Relaxed structures from a DFT study of HF adsorbed on hydroxylated monoclinic ZrO2(-111), with 4.5 bridging OH per nm²

They can include metastable forms and reference structures, such as a clean host or a free molecule. Learned potentials proposed many of the starting structures, and made any amorphous part.

A slab (FH13O78Zr36), relaxed in r2SCAN+rVV10 with the first 45 atoms held:
128
Lattice="11.9703 0 0 -4.9808 11.1149 0 0 0 27" pbc="T T F"
H 0.136 2.003 5.001
H 6.455 5.707 5.001
H 0.808 9.414 5
H 7.439 2.711 5.131
H 1.79 6.416 5.131
H -3.862 10.115 5.135
O -0.314 2.757 5.399
O 6.005 6.461 5.4
O 0.357 10.167 5.4
O 7.946 3.331 5.665
O 2.297 7.037 5.664
O -3.355 10.739 5.665
O 10.665 0.424 6.316
O 5.014 4.129 6.315
O -0.636 7.834 6.316
O 4.149 0.677 6.63
O 8.146 0.699 6.563
Zr 9.684 2.355 6.648
O -1.501 4.382 6.631
O 2.496 4.404 6.561
Zr 4.033 6.059 6.648
O -3.155 8.109 6.562
O 4.819 8.087 6.63
Zr -1.617 9.764 6.647
Zr 3.741 2.632 7.046
Zr -1.91 6.337 7.046
Zr 4.411 10.042 7.046
Zr 6.226 0.108 7.101
Zr 0.575 3.813 7.1
Zr 6.894 7.518 7.101
O 1.75 2.014 7.175
O 8.07 5.719 7.178
O 2.42 9.424 7.178
Zr 0.501 0.4 7.405
Zr 6.821 4.106 7.405
Zr 1.17 7.811 7.405
O 5.89 2.14 7.743
O 0.24 5.845 7.743
O 6.559 9.55 7.743
O -0.659 2.231 8.026
O 5.661 5.936 8.027
O 0.011 9.641 8.027
O 8.57 3.07 8.241
O 2.919 6.775 8.241
O -2.731 10.48 8.24
O 3.792 3.005 8.986
O -1.858 6.709 8.993
O 4.465 10.419 8.99
O 6.682 0.188 9.319
O 1.032 3.906 9.315
O 7.355 7.601 9.325
O 0.24 0.312 9.544
O 6.563 4.021 9.547
O 0.911 7.725 9.542
Zr 5.572 2.028 9.848
Zr -0.094 5.734 9.844
Zr 6.225 9.444 9.849
O 4.251 0.463 10.042
O -1.407 4.172 10.037
O 4.922 7.869 10.03
Zr -0.281 2.343 10.166
Zr 6.042 6.04 10.171
Zr 2.972 7.25 10.247
Zr 0.383 9.747 10.169
Zr 8.611 3.54 10.285
Zr -2.687 10.964 10.252
O 9.747 1.724 10.41
O 4.087 5.433 10.401
O -1.569 9.137 10.407
Zr 8.425 0.178 10.594
Zr 2.772 3.867 10.58
Zr -2.878 7.566 10.595
O 1.778 1.873 10.876
O 8.101 5.568 10.902
O 2.457 9.275 10.87
O 7.298 1.988 11.112
O 1.647 5.709 11.121
O -4 9.404 11.117
O 4.549 2.923 11.421
O -1.08 6.624 11.447
O 5.21 10.293 11.449
O -0.222 2.832 12.186
O 6.091 6.486 12.208
O 0.44 10.156 12.213
O 8.956 3.636 12.428
O 3.327 7.356 12.393
O -2.311 11.071 12.39
O 8.09 0.027 12.683
O 2.435 3.753 12.677
O -3.208 7.456 12.693
Zr 1.495 1.789 13.017
Zr 7.839 5.45 13.043
Zr 2.228 9.167 12.967
O 0.266 0.162 13.252
Zr 2.132 5.783 13.334
Zr -3.55 9.481 13.334
Zr 4.588 3.237 13.363
O 6.607 3.828 13.437
Zr -1.041 6.97 13.387
O 0.972 7.607 13.432
Zr 5.26 10.668 13.392
Zr 7.767 2.027 13.491
O 5.729 1.423 13.673
O 9.871 1.514 13.747
Zr -0.736 10.986 13.74
Zr -1.349 3.553 13.787
O 4.191 5.209 13.76
Zr 4.979 7.226 13.801
O -1.46 8.921 13.837
O 0.196 5.195 13.851
O 6.514 8.89 13.879
O 3.274 1.788 14.131
O -2.321 5.489 14.108
O 3.989 9.14 14.108
O 0.383 2.564 14.759
O 6.717 6.281 14.78
O 1.117 10.125 14.842
O -2.655 10.562 15.029
O 8.815 3.182 15.075
O 3.095 6.803 15.062
H 1.935 11.045 15.183
F 7.649 0.717 15.327
H 0.903 3.166 15.302
H 7.223 6.933 15.277
H 1.87 0.204 15.414
H 2.689 7.586 15.446
H 8.39 3.945 15.48
H 0.959 9.467 15.526

A slab (FH13O78Zr36), relaxed in r2SCAN+rVV10 with the first 45 atoms held:
128
Lattice="11.9703 0 0 -4.9808 11.1149 0 0 0 27" pbc="T T F"
H 0.136 2.003 5.001
H 6.455 5.707 5.001
H 0.808 9.414 5
H 7.439 2.711 5.131
H 1.79 6.416 5.131
H -3.862 10.115 5.135
O -0.314 2.757 5.399
O 6.005 6.461 5.4
O 0.357 10.167 5.4
O 7.946 3.331 5.665
O 2.297 7.037 5.664
O -3.355 10.739 5.665
O 10.665 0.424 6.316
O 5.014 4.129 6.315
O -0.636 7.834 6.316
O 4.149 0.677 6.63
O 8.146 0.699 6.563
Zr 9.684 2.355 6.648
O -1.501 4.382 6.631
O 2.496 4.404 6.561
Zr 4.033 6.059 6.648
O -3.155 8.109 6.562
O 4.819 8.087 6.63
Zr -1.617 9.764 6.647
Zr 3.741 2.632 7.046
Zr -1.91 6.337 7.046
Zr 4.411 10.042 7.046
Zr 6.226 0.108 7.101
Zr 0.575 3.813 7.1
Zr 6.894 7.518 7.101
O 1.75 2.014 7.175
O 8.07 5.719 7.178
O 2.42 9.424 7.178
Zr 0.501 0.4 7.405
Zr 6.821 4.106 7.405
Zr 1.17 7.811 7.405
O 5.89 2.14 7.743
O 0.24 5.845 7.743
O 6.559 9.55 7.743
O -0.659 2.231 8.026
O 5.661 5.936 8.027
O 0.011 9.641 8.027
O 8.57 3.07 8.241
O 2.919 6.775 8.241
O -2.731 10.48 8.24
O 3.79 3.001 8.987
O -1.859 6.709 8.992
O 4.464 10.416 8.991
O 6.681 0.185 9.319
O 1.033 3.904 9.314
O 7.355 7.603 9.326
O 0.242 0.312 9.543
O 6.563 4.02 9.546
O 0.911 7.724 9.542
Zr 5.572 2.028 9.849
Zr -0.094 5.732 9.843
Zr 6.225 9.443 9.848
O -1.407 4.173 10.038
O 4.923 7.869 10.038
O 4.252 0.463 10.051
Zr -0.28 2.343 10.164
Zr 6.043 6.038 10.171
Zr 2.972 7.246 10.247
Zr 0.384 9.745 10.168
Zr 8.61 3.538 10.285
Zr -2.687 10.965 10.253
O 9.748 1.724 10.409
O 4.088 5.431 10.397
O -1.572 9.14 10.405
Zr 8.425 0.179 10.596
Zr 2.773 3.866 10.583
Zr -2.88 7.568 10.595
O 1.777 1.871 10.881
O 8.101 5.565 10.903
O 2.461 9.271 10.87
O 7.299 1.985 11.109
O 1.648 5.706 11.12
O -4.004 9.41 11.126
O 4.552 2.926 11.423
O -1.082 6.632 11.438
O 5.224 10.305 11.448
O -0.216 2.831 12.178
O 6.089 6.475 12.209
O 0.442 10.141 12.214
O 8.956 3.632 12.432
O 3.318 7.347 12.396
O -2.33 11.073 12.396
O 8.092 0.02 12.683
O 2.435 3.748 12.679
O -3.214 7.455 12.688
Zr 1.493 1.802 13.025
Zr 7.834 5.446 13.046
Zr 2.228 9.157 12.966
O 0.276 0.163 13.346
Zr 2.128 5.774 13.347
Zr -3.542 9.479 13.341
Zr 4.591 3.231 13.368
Zr -1.045 6.967 13.378
Zr 5.258 10.655 13.391
Zr 7.774 2.019 13.512
O 6.613 3.819 13.455
O 0.974 7.602 13.464
O 5.732 1.414 13.665
Zr -0.735 10.986 13.735
O 9.876 1.498 13.767
Zr -1.346 3.575 13.772
O 0.175 5.182 13.779
O 4.195 5.203 13.752
Zr 4.978 7.217 13.802
O -1.462 8.92 13.813
O 6.513 8.879 13.873
O 3.281 1.776 14.122
O -2.331 5.505 14.114
O 3.986 9.134 14.11
O 0.342 2.582 14.767
O 6.712 6.275 14.784
O 1.123 10.135 14.853
O 8.843 3.187 15.083
O 3.105 6.791 15.065
O -2.592 10.549 15.051
H 1.908 11.028 15.178
F 7.643 0.728 15.325
H 0.005 1.83 15.265
H 7.22 6.925 15.28
H 1.987 0.215 15.447
H 8.425 3.952 15.492
H 2.695 7.57 15.453
H 0.978 9.486 15.549

A slab (FH13O78Zr36), relaxed in r2SCAN+rVV10 with the first 45 atoms held:
128
Lattice="11.9703 0 0 -4.9808 11.1149 0 0 0 27" pbc="T T F"
H 0.136 2.003 5.001
H 6.455 5.707 5.001
H 0.808 9.414 5
H 7.439 2.711 5.131
H 1.79 6.416 5.131
H -3.862 10.115 5.135
O -0.314 2.757 5.399
O 6.005 6.461 5.4
O 0.357 10.167 5.4
O 7.946 3.331 5.665
O 2.297 7.037 5.664
O -3.355 10.739 5.665
O 10.665 0.424 6.316
O 5.014 4.129 6.315
O -0.636 7.834 6.316
O 4.149 0.677 6.63
O 8.146 0.699 6.563
Zr 9.684 2.355 6.648
O -1.501 4.382 6.631
O 2.496 4.404 6.561
Zr 4.033 6.059 6.648
O -3.155 8.109 6.562
O 4.819 8.087 6.63
Zr -1.617 9.764 6.647
Zr 3.741 2.632 7.046
Zr -1.91 6.337 7.046
Zr 4.411 10.042 7.046
Zr 6.226 0.108 7.101
Zr 0.575 3.813 7.1
Zr 6.894 7.518 7.101
O 1.75 2.014 7.175
O 8.07 5.719 7.178
O 2.42 9.424 7.178
Zr 0.501 0.4 7.405
Zr 6.821 4.106 7.405
Zr 1.17 7.811 7.405
O 5.89 2.14 7.743
O 0.24 5.845 7.743
O 6.559 9.55 7.743
O -0.659 2.231 8.026
O 5.661 5.936 8.027
O 0.011 9.641 8.027
O 8.57 3.07 8.241
O 2.919 6.775 8.241
O -2.731 10.48 8.24
O 3.8 3.012 8.988
O -1.851 6.716 8.986
O 4.465 10.427 8.994
O 6.694 0.197 9.328
O 1.036 3.9 9.317
O 7.347 7.609 9.315
O 0.241 0.317 9.545
O 6.559 4.017 9.544
O 0.912 7.723 9.547
Zr 5.565 2.027 9.844
Zr -0.086 5.734 9.845
Zr 6.218 9.451 9.861
O 4.251 0.462 10.005
O -1.404 4.17 10.009
O 4.91 7.874 10.013
Zr -0.285 2.34 10.172
Zr 6.035 6.05 10.164
Zr 0.393 9.752 10.172
Zr -2.677 10.959 10.25
Zr 8.617 3.563 10.251
Zr 2.966 7.26 10.266
O 9.743 1.734 10.421
O 4.09 5.43 10.417
O -1.553 9.132 10.413
Zr 8.442 0.15 10.613
Zr 2.777 3.867 10.583
Zr -2.878 7.568 10.573
O 1.79 1.872 10.868
O 8.084 5.591 10.87
O 2.445 9.28 10.892
O 7.309 1.998 11.121
O 1.649 5.695 11.118
O -3.989 9.401 11.094
O 4.539 2.877 11.443
O -1.113 6.578 11.443
O 5.199 10.283 11.472
O -0.188 2.863 12.198
O 6.083 6.539 12.195
O 0.441 10.234 12.201
O 8.978 3.712 12.378
O 3.334 7.359 12.402
O -2.279 11.079 12.379
O 8.07 0.034 12.719
O 2.444 3.741 12.691
O -3.21 7.462 12.673
Zr 1.55 1.754 12.977
Zr 7.824 5.505 13.016
Zr 2.197 9.182 13.032
O 0.274 0.176 13.112
Zr 7.748 2.091 13.305
O 6.58 3.886 13.265
Zr 2.108 5.777 13.338
O 0.932 7.568 13.277
Zr -3.555 9.491 13.301
Zr 4.59 3.257 13.383
Zr -1.057 6.971 13.379
Zr 5.274 10.692 13.453
O 9.816 1.575 13.63
Zr -1.39 3.579 13.73
O 4.179 5.217 13.794
Zr 4.96 7.251 13.79
O -1.468 8.924 13.785
O 6.519 8.895 13.839
Zr -0.683 10.944 13.787
O 5.825 1.489 13.866
O 0.182 5.154 13.876
O 3.303 1.76 14.129
O -2.347 5.489 14.12
O 3.994 9.162 14.126
O 0.229 2.35 14.845
O 6.699 6.277 14.765
O 1.052 9.963 14.769
O 8.681 3.12 15.015
O 2.995 6.835 15.037
O -2.685 10.538 15.004
H -0.416 1.167 15.312
H 7.206 6.902 15.294
H 1.565 10.584 15.298
H 8.236 3.86 15.443
H 2.542 7.584 15.44
H 1.829 0.136 15.451
H 0.708 2.827 15.532
F 11.111 0.275 15.555

A slab (FH13O78Zr36), relaxed in r2SCAN+rVV10 with the first 45 atoms held:
128
Lattice="11.9703 0 0 -4.9808 11.1149 0 0 0 27" pbc="T T F"
H 0.136 2.003 5.001
H 6.455 5.707 5.001
H 0.808 9.414 5
H 7.439 2.711 5.131
H 1.79 6.416 5.131
H -3.862 10.115 5.135
O -0.314 2.757 5.399
O 6.005 6.461 5.4
O 0.357 10.167 5.4
O 7.946 3.331 5.665
O 2.297 7.037 5.664
O -3.355 10.739 5.665
O 10.665 0.424 6.316
O 5.014 4.129 6.315
O -0.636 7.834 6.316
O 4.149 0.677 6.63
O 8.146 0.699 6.563
Zr 9.684 2.355 6.648
O -1.501 4.382 6.631
O 2.496 4.404 6.561
Zr 4.033 6.059 6.648
O -3.155 8.109 6.562
O 4.819 8.087 6.63
Zr -1.617 9.764 6.647
Zr 3.741 2.632 7.046
Zr -1.91 6.337 7.046
Zr 4.411 10.042 7.046
Zr 6.226 0.108 7.101
Zr 0.575 3.813 7.1
Zr 6.894 7.518 7.101
O 1.75 2.014 7.175
O 8.07 5.719 7.178
O 2.42 9.424 7.178
Zr 0.501 0.4 7.405
Zr 6.821 4.106 7.405
Zr 1.17 7.811 7.405
O 5.89 2.14 7.743
O 0.24 5.845 7.743
O 6.559 9.55 7.743
O -0.659 2.231 8.026
O 5.661 5.936 8.027
O 0.011 9.641 8.027
O 8.57 3.07 8.241
O 2.919 6.775 8.241
O -2.731 10.48 8.24
O 3.796 3.016 8.98
O -1.86 6.7 8.994
O 4.471 10.43 8.988
O 6.683 0.187 9.31
O 1.026 3.905 9.312
O 7.356 7.596 9.327
O 0.24 0.311 9.543
O 6.568 4.025 9.543
O 0.91 7.723 9.545
Zr 5.561 2.03 9.84
Zr -0.094 5.735 9.846
Zr 6.228 9.442 9.854
O 4.252 0.462 10.028
O 4.918 7.878 10.016
O -1.406 4.164 10.051
Zr -0.271 2.332 10.157
Zr 6.038 6.041 10.175
Zr 0.388 9.744 10.17
Zr 8.618 3.542 10.281
Zr 2.969 7.267 10.257
Zr -2.679 10.96 10.254
O 9.751 1.728 10.441
O 4.088 5.444 10.407
O -1.567 9.126 10.403
Zr 8.424 0.159 10.576
Zr 2.776 3.873 10.574
Zr -2.878 7.562 10.596
O 1.798 1.872 10.854
O 8.098 5.553 10.92
O 2.454 9.29 10.881
O 7.3 1.993 11.082
O 1.65 5.705 11.111
O -3.999 9.402 11.113
O 4.551 2.934 11.415
O 5.208 10.304 11.45
O -1.107 6.593 11.451
O -0.184 2.824 12.177
O 6.085 6.526 12.203
O 0.427 10.165 12.193
O 3.333 7.373 12.394
O -2.298 11.068 12.387
O 8.956 3.628 12.514
O 8.1 0.055 12.682
O 2.451 3.751 12.672
O -3.219 7.455 12.696
Zr 1.561 1.766 13.006
Zr 2.183 9.185 13.026
Zr 7.821 5.478 13.058
O 0.258 0.185 13.213
Zr 2.138 5.796 13.321
O 0.938 7.58 13.308
Zr -3.554 9.496 13.324
Zr 7.71 2.023 13.361
Zr 4.583 3.254 13.364
O 6.59 3.864 13.387
Zr -1.064 6.973 13.391
Zr 5.259 10.719 13.392
O 5.726 1.424 13.607
Zr -1.231 3.571 13.753
O 0.195 5.19 13.842
O 4.18 5.235 13.775
Zr 4.963 7.269 13.793
O -1.479 8.914 13.81
Zr -0.689 10.955 13.774
O 9.808 1.582 13.89
O 6.499 8.932 13.873
O 3.308 1.779 14.143
O -2.341 5.465 14.14
O 3.993 9.196 14.106
O 0.467 2.53 14.713
O 6.696 6.321 14.774
O 1.076 10.025 14.758
O 3.028 6.861 15.031
O -2.678 10.561 15.014
H 7.197 6.966 15.285
H 1.591 10.651 15.282
H 1.853 0.199 15.413
F 7.707 2.121 15.387
H 0.935 3.025 15.39
H 2.575 7.611 15.434
H 9.133 2.811 15.884
O 9.886 3.455 15.904
H 9.477 4.318 16.048

A slab (FH13O78Zr36), relaxed in r2SCAN+rVV10 with the first 45 atoms held:
128
Lattice="11.9703 0 0 -4.9808 11.1149 0 0 0 27" pbc="T T F"
H 0.136 2.003 5.001
H 6.455 5.707 5.001
H 0.808 9.414 5
H 7.439 2.711 5.131
H 1.79 6.416 5.131
H -3.862 10.115 5.135
O -0.314 2.757 5.399
O 6.005 6.461 5.4
O 0.357 10.167 5.4
O 7.946 3.331 5.665
O 2.297 7.037 5.664
O -3.355 10.739 5.665
O 10.665 0.424 6.316
O 5.014 4.129 6.315
O -0.636 7.834 6.316
O 4.149 0.677 6.63
O 8.146 0.699 6.563
Zr 9.684 2.355 6.648
O -1.501 4.382 6.631
O 2.496 4.404 6.561
Zr 4.033 6.059 6.648
O -3.155 8.109 6.562
O 4.819 8.087 6.63
Zr -1.617 9.764 6.647
Zr 3.741 2.632 7.046
Zr -1.91 6.337 7.046
Zr 4.411 10.042 7.046
Zr 6.226 0.108 7.101
Zr 0.575 3.813 7.1
Zr 6.894 7.518 7.101
O 1.75 2.014 7.175
O 8.07 5.719 7.178
O 2.42 9.424 7.178
Zr 0.501 0.4 7.405
Zr 6.821 4.106 7.405
Zr 1.17 7.811 7.405
O 5.89 2.14 7.743
O 0.24 5.845 7.743
O 6.559 9.55 7.743
O -0.659 2.231 8.026
O 5.661 5.936 8.027
O 0.011 9.641 8.027
O 8.57 3.07 8.241
O 2.919 6.775 8.241
O -2.731 10.48 8.24
O 3.79 2.995 8.994
O -1.849 6.725 8.987
O 4.466 10.426 8.98
O 6.676 0.2 9.312
O 1.037 3.891 9.327
O 7.353 7.597 9.309
O 0.248 0.32 9.543
O 6.56 4.018 9.545
O 0.909 7.722 9.543
Zr 5.557 2.03 9.847
Zr 6.231 9.44 9.841
Zr -0.091 5.737 9.853
O -1.401 4.173 10.015
O 4.922 7.872 10.028
O 4.244 0.46 10.051
Zr -0.281 2.336 10.174
Zr 6.039 6.039 10.17
Zr 0.399 9.742 10.157
Zr 8.62 3.563 10.257
Zr 2.972 7.255 10.254
Zr -2.683 10.952 10.281
O 9.739 1.739 10.407
O 4.084 5.421 10.403
O -1.55 9.139 10.441
Zr 8.427 0.169 10.574
Zr 2.772 3.857 10.596
Zr -2.877 7.57 10.576
O 1.778 1.848 10.919
O 8.104 5.585 10.881
O 2.468 9.282 10.855
O 7.301 2 11.111
O 1.651 5.697 11.112
O -4 9.403 11.082
O -1.112 6.599 11.449
O 5.22 10.344 11.415
O 4.543 2.888 11.451
O -0.235 2.822 12.202
O 6.078 6.461 12.193
O 0.486 10.235 12.177
O 8.984 3.669 12.393
O 3.353 7.363 12.387
O -2.344 11.038 12.514
O 8.101 0.047 12.672
O 2.432 3.75 12.696
O -3.2 7.465 12.683
Zr 7.834 5.481 13.026
Zr 2.231 9.176 13.006
Zr 1.501 1.773 13.057
O 0.927 7.595 13.212
Zr 7.788 2.091 13.321
O 6.589 3.876 13.306
Zr 2.096 5.792 13.324
O 0.27 0.16 13.383
Zr 4.587 3.269 13.39
Zr -1.06 7.014 13.391
Zr -3.591 9.434 13.362
Zr 5.253 10.664 13.364
O 6.396 8.835 13.608
O 5.846 1.486 13.842
O 9.83 1.53 13.775
Zr -1.357 3.565 13.792
O 4.171 5.21 13.809
Zr 4.962 7.251 13.774
Zr -0.561 10.982 13.752
O 0.179 5.228 13.873
O -1.492 8.992 13.89
O 3.309 1.76 14.141
O -2.327 5.492 14.105
O 3.978 9.189 14.143
O 1.137 9.941 14.712
O 0.376 2.616 14.774
O 6.726 6.32 14.758
O 8.678 3.157 15.03
O 2.971 6.856 15.014
H 0.876 3.26 15.286
H 7.24 6.943 15.285
H 8.225 3.906 15.433
H 2.52 7.608 15.414
F -3.593 9.54 15.387
H 1.602 10.434 15.393
H -2.162 10.229 15.89
O -1.409 10.872 15.907
H 3.163 0.622 16.044

A slab (FH13O78Zr36), relaxed in r2SCAN+rVV10 with the first 45 atoms held:
128
Lattice="11.9703 0 0 -4.9808 11.1149 0 0 0 27" pbc="T T F"
H 0.136 2.003 5.001
H 6.455 5.707 5.001
H 0.808 9.414 5
H 7.439 2.711 5.131
H 1.79 6.416 5.131
H -3.862 10.115 5.135
O -0.314 2.757 5.399
O 6.005 6.461 5.4
O 0.357 10.167 5.4
O 7.946 3.331 5.665
O 2.297 7.037 5.664
O -3.355 10.739 5.665
O 10.665 0.424 6.316
O 5.014 4.129 6.315
O -0.636 7.834 6.316
O 4.149 0.677 6.63
O 8.146 0.699 6.563
Zr 9.684 2.355 6.648
O -1.501 4.382 6.631
O 2.496 4.404 6.561
Zr 4.033 6.059 6.648
O -3.155 8.109 6.562
O 4.819 8.087 6.63
Zr -1.617 9.764 6.647
Zr 3.741 2.632 7.046
Zr -1.91 6.337 7.046
Zr 4.411 10.042 7.046
Zr 6.226 0.108 7.101
Zr 0.575 3.813 7.1
Zr 6.894 7.518 7.101
O 1.75 2.014 7.175
O 8.07 5.719 7.178
O 2.42 9.424 7.178
Zr 0.501 0.4 7.405
Zr 6.821 4.106 7.405
Zr 1.17 7.811 7.405
O 5.89 2.14 7.743
O 0.24 5.845 7.743
O 6.559 9.55 7.743
O -0.659 2.231 8.026
O 5.661 5.936 8.027
O 0.011 9.641 8.027
O 8.57 3.07 8.241
O 2.919 6.775 8.241
O -2.731 10.48 8.24
O 3.801 3.016 8.982
O -1.86 6.703 8.99
O 4.472 10.424 8.986
O 6.685 0.194 9.312
O 1.025 3.904 9.318
O 7.354 7.598 9.322
O 0.237 0.314 9.546
O 6.569 4.021 9.546
O 0.907 7.723 9.542
Zr 5.558 2.031 9.836
Zr -0.092 5.74 9.846
Zr 6.231 9.441 9.853
O 4.249 0.463 10.014
O 4.917 7.876 10.014
O -1.403 4.165 10.056
Zr -0.274 2.336 10.183
Zr 6.038 6.042 10.175
Zr 0.384 9.746 10.168
Zr 8.626 3.551 10.279
Zr 2.969 7.263 10.257
Zr -2.683 10.965 10.255
O 9.741 1.728 10.439
O 4.092 5.436 10.412
O -1.565 9.133 10.406
Zr 8.426 0.149 10.567
Zr 2.774 3.869 10.574
Zr -2.879 7.569 10.589
O 1.799 1.874 10.854
O 8.1 5.561 10.908
O 2.445 9.281 10.874
O 7.299 1.996 11.105
O 1.653 5.706 11.106
O -4.003 9.405 11.108
O 4.553 2.903 11.423
O -1.111 6.606 11.437
O 5.205 10.301 11.449
O -0.198 2.783 12.21
O 6.085 6.537 12.201
O 0.434 10.213 12.191
O 3.34 7.368 12.393
O -2.311 11.065 12.388
O 8.967 3.636 12.507
O 8.084 0.041 12.659
O 2.457 3.753 12.663
O -3.222 7.467 12.684
Zr 1.553 1.764 13.01
Zr 7.833 5.484 13.044
Zr 2.184 9.181 13.02
O 0.245 0.169 13.235
Zr 7.726 2.033 13.283
O 6.58 3.874 13.338
Zr 2.131 5.793 13.32
O 0.936 7.588 13.276
Zr -3.562 9.496 13.326
Zr 4.582 3.259 13.364
Zr -1.071 6.979 13.378
Zr 5.245 10.715 13.394
O 5.794 1.455 13.77
Zr -1.232 3.612 13.837
O 0.182 5.215 13.795
O 4.18 5.226 13.79
Zr 4.966 7.266 13.791
O -1.479 8.928 13.801
Zr -0.687 10.949 13.779
O 9.706 1.548 13.931
O 6.489 8.915 13.876
O 3.331 1.759 14.117
O -2.352 5.487 14.108
O 3.985 9.197 14.108
O 0.522 2.572 14.672
O 6.689 6.279 14.779
O 1.063 9.985 14.76
O 3.014 6.862 15.024
O -2.674 10.558 15.021
H 7.206 6.884 15.321
H 1.575 10.602 15.293
H 1.858 0.196 15.42
H 2.558 7.61 15.427
O 7.863 2.681 15.489
H 0.69 2.687 15.608
H 7.297 3.429 15.714
H 8.792 2.918 15.777
F 10.258 3.455 15.808

A slab (FH13O78Zr36), relaxed in r2SCAN+rVV10 with the first 45 atoms held:
128
Lattice="11.9703 0 0 -4.9808 11.1149 0 0 0 27" pbc="T T F"
H 0.136 2.003 5.001
H 6.455 5.707 5.001
H 0.808 9.414 5
H 7.439 2.711 5.131
H 1.79 6.416 5.131
H -3.862 10.115 5.135
O -0.314 2.757 5.399
O 6.005 6.461 5.4
O 0.357 10.167 5.4
O 7.946 3.331 5.665
O 2.297 7.037 5.664
O -3.355 10.739 5.665
O 10.665 0.424 6.316
O 5.014 4.129 6.315
O -0.636 7.834 6.316
O 4.149 0.677 6.63
O 8.146 0.699 6.563
Zr 9.684 2.355 6.648
O -1.501 4.382 6.631
O 2.496 4.404 6.561
Zr 4.033 6.059 6.648
O -3.155 8.109 6.562
O 4.819 8.087 6.63
Zr -1.617 9.764 6.647
Zr 3.741 2.632 7.046
Zr -1.91 6.337 7.046
Zr 4.411 10.042 7.046
Zr 6.226 0.108 7.101
Zr 0.575 3.813 7.1
Zr 6.894 7.518 7.101
O 1.75 2.014 7.175
O 8.07 5.719 7.178
O 2.42 9.424 7.178
Zr 0.501 0.4 7.405
Zr 6.821 4.106 7.405
Zr 1.17 7.811 7.405
O 5.89 2.14 7.743
O 0.24 5.845 7.743
O 6.559 9.55 7.743
O -0.659 2.231 8.026
O 5.661 5.936 8.027
O 0.011 9.641 8.027
O 8.57 3.07 8.241
O 2.919 6.775 8.241
O -2.731 10.48 8.24
O 3.801 3.013 8.984
O -1.852 6.715 8.985
O 4.458 10.403 8.993
O 6.687 0.186 9.323
O 1.033 3.899 9.31
O 7.345 7.609 9.32
O 0.237 0.31 9.541
O 6.558 4.019 9.547
O 0.92 7.727 9.544
Zr -0.094 5.735 9.835
Zr 6.229 9.444 9.848
Zr 5.564 2.029 9.851
O 4.249 0.467 10.018
O -1.4 4.17 10.027
O 4.916 7.87 10.061
Zr -0.286 2.333 10.168
Zr 6.045 6.041 10.183
Zr 0.39 9.746 10.173
Zr 8.617 3.551 10.258
Zr 2.974 7.258 10.279
Zr -2.681 10.967 10.256
O 9.735 1.72 10.402
O 4.086 5.434 10.436
O -1.561 9.143 10.405
Zr 8.423 0.155 10.595
Zr 2.774 3.855 10.561
Zr -2.875 7.577 10.578
O 1.776 1.869 10.872
O 8.12 5.578 10.858
O 2.448 9.263 10.917
O 7.3 1.993 11.11
O 1.642 5.702 11.107
O -3.997 9.409 11.111
O 4.534 2.898 11.436
O -1.073 6.637 11.427
O 5.216 10.313 11.442
O -0.242 2.783 12.191
O 6.117 6.485 12.208
O 0.435 10.22 12.197
O 8.986 3.65 12.392
O -2.31 11.069 12.395
O 3.283 7.339 12.507
O 8.078 0.049 12.689
O 2.428 3.739 12.652
O -3.191 7.454 12.666
Zr 1.509 1.768 13.021
Zr 7.866 5.468 13.012
Zr 2.179 9.192 13.063
O 0.272 0.169 13.291
Zr 7.736 2.076 13.337
O 6.568 3.873 13.253
Zr 2.076 5.72 13.282
Zr -3.514 9.493 13.33
Zr 4.574 3.299 13.378
Zr -1.064 6.953 13.373
Zr 5.256 10.678 13.386
O 0.957 7.561 13.516
O 0.123 5.14 13.733
O 5.796 1.493 13.795
O 9.824 1.51 13.8
Zr -1.364 3.53 13.779
Zr 5.075 7.306 13.839
O -1.468 8.916 13.815
O 6.518 8.907 13.826
Zr -0.682 10.991 13.782
O 4.076 5.261 13.874
O 3.305 1.801 14.114
O -2.328 5.471 14.129
O 3.986 9.175 14.087
O 6.822 6.256 14.693
O 0.394 2.58 14.76
O 1.014 10.033 14.778
O 8.631 3.144 15.021
O -2.618 10.572 15.031
H 0.921 3.202 15.275
H 0.738 9.274 15.301
H 1.91 0.209 15.429
H 8.176 3.895 15.418
H 7.157 6.561 15.539
O 2.22 5.907 15.575
H 3.114 6.3 15.802
F 4.458 7.11 15.77
H 1.548 6.425 16.027
